Relaxed structures: ZnTe/AlSb on AlSb(110)

Each layer is strained to the substrate's lattice, and an alloy is one quasirandom cell.

A superlattice of the two layers (Al8Sb8Te8Zn8), relaxed in r2SCAN:
32
Lattice="4.3593 0 0 0 6.165 0 0 0 34.4968" pbc="T T T"
Zn 0 0.001 0.988
Te 2.18 4.598 1.072
Te 0 1.475 3.196
Zn 2.18 2.988 3.193
Te 2.18 4.565 5.316
Zn 0 6.086 5.327
Te 0 1.482 7.462
Zn 2.18 3.004 7.451
Te 2.18 4.563 9.588
Zn 0 6.085 9.596
Te 0 1.476 11.739
Zn 2.18 3 11.722
Te 2.18 4.553 13.86
Zn 0 6.069 13.873
Te 0 1.516 15.992
Zn 2.18 3.086 16.075
Sb 2.18 4.657 18.145
Al 0 0.011 18.206
Sb 0 1.617 20.331
Al 2.18 3.161 20.341
Al 0 0.068 22.508
Sb 2.18 4.692 22.523
Sb 0 1.61 24.686
Al 2.18 3.149 24.698
Al 0 0.067 26.862
Sb 2.18 4.692 26.874
Sb 0 1.61 29.036
Al 2.18 3.15 29.052
Al 0 0.078 31.218
Sb 2.18 4.699 31.229
Sb 0 1.573 33.415
Al 2.18 3.092 33.354
